Relaxed structures: F-43m ZnSe(110) on F-43m CuBr(110)

1 cell of ZnSe(110) on 1 of CuBr(110), with [1-10] along [1-10]; the film is strained by −0.4% and −0.4% in the plane and +0.3% along its normal. The learned potential PET-MAD placed the film on the substrate, for up to three pairs of terminations. DFT then relaxed up to 6 Å on each side of the interface, with the rest of the substrate held and the rest of the film rigid, and the same atoms of each slab alone.

The interface (12 Br, 12 Cu, 10 Se and 10 Zn atoms), relaxed in r2SCAN+rVV10:
44
Lattice="3.9765 0 0 0 5.6236 0 0 0 56" pbc="T T F"
Br 0.022 3.847 6.933
Cu 2.013 3.304 8.198
Cu 0.018 5.019 8.976
Br 2.004 1.003 9.077
Cu 1.993 2.685 10.757
Br 0.005 4.041 11.18
Cu 0 0 13.011
Br 1.988 1.406 13.011
Cu 1.988 2.812 14.999
Br 0 4.218 14.999
Cu 0 0 16.987
Br 1.988 1.406 16.987
Cu 1.988 2.812 18.976
Br 0 4.218 18.976
Cu 0 0 20.964
Br 1.988 1.406 20.964
Cu 1.988 2.812 22.952
Br 0 4.218 22.952
Cu 3.961 0.01 24.929
Br 1.974 1.405 24.939
Cu 1.963 2.805 26.947
Br 3.95 4.2 26.897
Br 1.943 1.302 28.871
Cu 3.926 5.439 29.031
Se 3.93 4.022 30.869
Zn 1.941 2.682 31.037
Se 1.938 1.149 32.907
Zn 3.927 5.357 32.892
Zn 1.939 2.554 34.908
Se 3.927 3.967 34.905
Se 1.94 1.153 36.906
Zn 3.928 5.363 36.906
Zn 1.94 2.551 38.908
Se 3.928 3.965 38.908
Se 1.94 1.153 40.911
Zn 3.928 5.363 40.911
Zn 1.94 2.551 42.913
Se 3.928 3.965 42.913
Se 1.941 1.172 44.933
Zn 3.93 5.375 44.887
Se 3.928 3.962 46.891
Zn 1.942 2.54 46.994
Zn 3.925 0.153 48.439
Se 1.938 1.282 49.074

The strained slab of F-43m ZnSe(110) alone (10 Se and 10 Zn atoms), relaxed in r2SCAN+rVV10:
20
Lattice="3.9765 0 0 0 5.6236 0 0 0 32" pbc="T T F"
Se 3.923 4.091 6.836
Zn 1.933 2.966 7.473
Zn 3.927 5.352 8.913
Se 1.938 1.149 9.02
Zn 1.94 2.565 11.02
Se 3.927 3.984 10.976
Se 1.938 1.154 12.996
Zn 3.927 5.364 12.996
Zn 1.939 2.552 14.998
Se 3.927 3.965 14.998
Se 1.938 1.154 17.001
Zn 3.927 5.364 17.001
Zn 1.939 2.552 19.003
Se 3.927 3.965 19.003
Se 1.939 1.172 21.023
Zn 3.929 5.375 20.978
Se 3.927 3.962 22.981
Zn 1.94 2.54 23.084
Zn 3.924 0.153 24.529
Se 1.937 1.282 25.164
